Relaxed crystal structures

Cs4CoH6 (Im-3m), relaxed in r2SCAN+rVV10:
{"group": "Im-3m", "cell": {"a": 8.427}, "sites": [["Cs", "8c", 0.25, 0.25, 0.25], ["Co", "2a", 0, 0, 0], ["H", "12e", 0.1868, 0, 0]]}

Mg2CoH5 (P4/nmm), relaxed in r2SCAN+rVV10:
{"group": "P4/nmm", "origin": 2, "cell": {"a": 4.402, "c": 6.523}, "sites": [["Mg", "2a", 0.75, 0.25, 0], ["Mg", "2b", 0.75, 0.25, 0.5], ["Co", "2c", 0.25, 0.25, 0.2579], ["H", "2c", 0.25, 0.25, 0.4947], ["H", "8j", 0.4916, 0.4916, 0.2304]]}

ZrCoH3 (Cmcm), relaxed in r2SCAN+rVV10:
{"group": "Cmcm", "cell": {"a": 3.49, "b": 10.471, "c": 4.334}, "sites": [["Zr", "4c", 0, 0.1321, 0.25], ["Co", "4c", 0, 0.4252, 0.25], ["H", "4c", 0, 0.9246, 0.25], ["H", "8f", 0, 0.311, 0.5026]]}

LaCoGeH2 (P-6m2), relaxed in r2SCAN+rVV10:
{"group": "P-6m2", "cell": {"a": 4.105, "c": 4.571}, "sites": [["La", "1a", 0, 0, 0], ["Co", "1d", "1/3", "2/3", 0.5], ["Ge", "1f", "2/3", "1/3", 0.5], ["H", "2h", "1/3", "2/3", 0.1671]]}

YCoGeH2 (P-6m2), relaxed in r2SCAN+rVV10:
{"group": "P-6m2", "cell": {"a": 3.983, "c": 4.35}, "sites": [["Y", "1a", 0, 0, 0], ["Co", "1d", "1/3", "2/3", 0.5], ["Ge", "1f", "2/3", "1/3", 0.5], ["H", "2h", "1/3", "2/3", 0.1547]]}

ThCoGaH2 (P-6m2), relaxed in r2SCAN+rVV10:
{"group": "P-6m2", "cell": {"a": 4.122, "c": 4.396}, "sites": [["Th", "1a", 0, 0, 0], ["Co", "1d", "1/3", "2/3", 0.5], ["Ga", "1f", "2/3", "1/3", 0.5], ["H", "2h", "1/3", "2/3", 0.1588]]}

YCoGeH2 (P63/mmc), relaxed in r2SCAN+rVV10:
{"group": "P6_3/mmc", "cell": {"a": 4.029, "c": 8.164}, "sites": [["Y", "2a", 0, 0, 0], ["Co", "2c", "1/3", "2/3", 0.25], ["Ge", "2d", "1/3", "2/3", 0.75], ["H", "4f", "1/3", "2/3", 0.0581]]}

YCoGeH2 (P-6m2), relaxed in r2SCAN+rVV10:
{"group": "P-6m2", "cell": {"a": 4.023, "c": 12.404}, "sites": [["Y", "1a", 0, 0, 0], ["Y", "2g", 0, 0, 0.3335], ["Co", "2h", "1/3", "2/3", 0.1775], ["Co", "1f", "2/3", "1/3", 0.5], ["Ge", "2i", "2/3", "1/3", 0.1624], ["Ge", "1d", "1/3", "2/3", 0.5], ["H", "2h", "1/3", "2/3", 0.0567], ["H", "2h", "1/3", "2/3", 0.3043], ["H", "2i", "2/3", "1/3", 0.375]]}

ScCoGeH2 (P-6m2), relaxed in r2SCAN+rVV10:
{"group": "P-6m2", "cell": {"a": 3.928, "c": 11.687}, "sites": [["Sc", "1a", 0, 0, 0], ["Sc", "2g", 0, 0, 0.3305], ["Co", "2h", "1/3", "2/3", 0.1806], ["Co", "1f", "2/3", "1/3", 0.5], ["Ge", "2i", "2/3", "1/3", 0.1575], ["Ge", "1d", "1/3", "2/3", 0.5], ["H", "2h", "1/3", "2/3", 0.0533], ["H", "2h", "1/3", "2/3", 0.3127], ["H", "2i", "2/3", "1/3", 0.3692]]}

ScCoGeH2 (Cm), no spin, relaxed in r2SCAN+rVV10:
{"group": "Cm", "cell": {"a": 6.867, "b": 3.913, "c": 11.618, "beta": 90.75}, "sites": [["Sc", "2a", 0, 0, 0], ["Sc", "2a", 0.004, 0, 0.3248], ["Sc", "2a", 0.0202, 0, 0.6651], ["Co", "2a", 0.3368, 0, 0.1715], ["Co", "2a", 0.3518, 0, 0.8165], ["Co", "2a", 0.6751, 0, 0.4943], ["Ge", "2a", 0.3436, 0, 0.4937], ["Ge", "2a", 0.6681, 0, 0.1549], ["Ge", "2a", 0.6871, 0, 0.8374], ["H", "2a", 0.3138, 0, 0.0427], ["H", "2a", 0.3413, 0, 0.305], ["H", "2a", 0.3425, 0, 0.685], ["H", "2a", 0.4578, 0, 0.933], ["H", "2a", 0.6752, 0, 0.3621], ["H", "2a", 0.6765, 0, 0.6256]]}

LuCoGeH2 (P-6m2), relaxed in r2SCAN+rVV10:
{"group": "P-6m2", "cell": {"a": 3.981, "c": 12.04}, "sites": [["Lu", "1a", 0, 0, 0], ["Lu", "2g", 0, 0, 0.333], ["Co", "2h", "1/3", "2/3", 0.1791], ["Co", "1f", "2/3", "1/3", 0.5], ["Ge", "2i", "2/3", "1/3", 0.1606], ["Ge", "1d", "1/3", "2/3", 0.5], ["H", "2h", "1/3", "2/3", 0.0553], ["H", "2h", "1/3", "2/3", 0.3091], ["H", "2i", "2/3", "1/3", 0.3718]]}

LuCoGaH2 (P-6m2), relaxed in r2SCAN+rVV10:
{"group": "P-6m2", "cell": {"a": 3.988, "c": 12.22}, "sites": [["Lu", "1a", 0, 0, 0], ["Lu", "2g", 0, 0, 0.3321], ["Co", "2h", "1/3", "2/3", 0.1827], ["Co", "1f", "2/3", "1/3", 0.5], ["Ga", "2i", "2/3", "1/3", 0.1576], ["Ga", "1d", "1/3", "2/3", 0.5], ["H", "2h", "1/3", "2/3", 0.0591], ["H", "2h", "1/3", "2/3", 0.3085], ["H", "2i", "2/3", "1/3", 0.3748]]}

ThCoGeH2 (P-6m2), relaxed in r2SCAN+rVV10:
{"group": "P-6m2", "cell": {"a": 4.124, "c": 4.309}, "sites": [["Th", "1a", 0, 0, 0], ["Co", "1d", "1/3", "2/3", 0.5], ["Ge", "1f", "2/3", "1/3", 0.5], ["H", "2h", "1/3", "2/3", 0.1531]]}

ThCoAsH2 (P-6m2), relaxed in r2SCAN+rVV10:
{"group": "P-6m2", "cell": {"a": 4.101, "c": 4.273}, "sites": [["Th", "1a", 0, 0, 0], ["Co", "1d", "1/3", "2/3", 0.5], ["As", "1f", "2/3", "1/3", 0.5], ["H", "2h", "1/3", "2/3", 0.1519]]}

PaCoGeH2 (P-6m2), relaxed in r2SCAN+rVV10:
{"group": "P-6m2", "cell": {"a": 4.045, "c": 4.122}, "sites": [["Pa", "1a", 0, 0, 0], ["Co", "1d", "1/3", "2/3", 0.5], ["Ge", "1f", "2/3", "1/3", 0.5], ["H", "2h", "1/3", "2/3", 0.1426]]}

PaCoAsH2 (P-6m2), relaxed in r2SCAN:
{"group": "P-6m2", "cell": {"a": 4.006, "c": 4.243}, "sites": [["Pa", "1a", 0, 0, 0], ["Co", "1d", "1/3", "2/3", 0.5], ["As", "1f", "2/3", "1/3", 0.5], ["H", "2h", "1/3", "2/3", 0.1485]]}

PaCoGeH2 (P-6m2), relaxed in r2SCAN+rVV10:
{"group": "P-6m2", "cell": {"a": 4.061, "c": 16.034}, "sites": [["Pa", "2g", 0, 0, 0.1247], ["Pa", "2g", 0, 0, 0.3751], ["Co", "1c", "1/3", "2/3", 0], ["Co", "2h", "1/3", "2/3", 0.2652], ["Co", "1f", "2/3", "1/3", 0.5], ["Ge", "1e", "2/3", "1/3", 0], ["Ge", "2i", "2/3", "1/3", 0.2467], ["Ge", "1d", "1/3", "2/3", 0.5], ["H", "2h", "1/3", "2/3", 0.0931], ["H", "2h", "1/3", "2/3", 0.1721], ["H", "2h", "1/3", "2/3", 0.363], ["H", "2i", "2/3", "1/3", 0.402]]}
